Relaxed crystal structures

Ta3S (P4/nmm), relaxed in r2SCAN+rVV10:
{"group": "P4/nmm", "origin": 2, "cell": {"a": 3.294, "c": 12.705}, "sites": [["Ta", "2c", 0.25, 0.25, 0.0663], ["Ta", "2c", 0.25, 0.25, 0.807], ["Ta", "2c", 0.25, 0.25, 0.3277], ["S", "2c", 0.25, 0.25, 0.5939]]}

Ta4S (P4/nmm), relaxed in r2SCAN+rVV10:
{"group": "P4/nmm", "origin": 2, "cell": {"a": 3.295, "c": 16.014}, "sites": [["Ta", "2c", 0.25, 0.25, 0.0511], ["Ta", "2c", 0.25, 0.25, 0.845], ["Ta", "2c", 0.25, 0.25, 0.2554], ["Ta", "2c", 0.25, 0.25, 0.6381], ["S", "2c", 0.25, 0.25, 0.4242]]}

Ta4S (P4/nmm), relaxed in r2SCAN+D4:
{"group": "P4/nmm", "origin": 2, "cell": {"a": 3.299, "c": 16.124}, "sites": [["Ta", "2c", 0.25, 0.25, 0.0509], ["Ta", "2c", 0.25, 0.25, 0.8457], ["Ta", "2c", 0.25, 0.25, 0.2542], ["Ta", "2c", 0.25, 0.25, 0.6403], ["S", "2c", 0.25, 0.25, 0.4219]]}

Ta3S4 (P3m1), relaxed in r2SCAN+rVV10:
{"group": "P3m1", "cell": {"a": 3.274, "c": 13.303}, "sites": [["S", "1b", "1/3", "2/3", 0.1], ["Ta", "1a", 0, 0, 0.2177], ["S", "1b", "1/3", "2/3", 0.3401], ["Ta", "1a", 0, 0, 0.4678], ["S", "1c", "2/3", "1/3", 0.588], ["Ta", "1a", 0, 0, 0.7149], ["S", "1b", "1/3", "2/3", 0.8318]]}

Ta5S (P4/nmm), relaxed in r2SCAN+rVV10:
{"group": "P4/nmm", "origin": 2, "cell": {"a": 3.298, "c": 19.233}, "sites": [["Ta", "2c", 0.25, 0.25, 0.0419], ["Ta", "2c", 0.25, 0.25, 0.8727], ["Ta", "2c", 0.25, 0.25, 0.2138], ["Ta", "2c", 0.25, 0.25, 0.703], ["Ta", "2c", 0.25, 0.25, 0.3859], ["S", "2c", 0.25, 0.25, 0.5623]]}
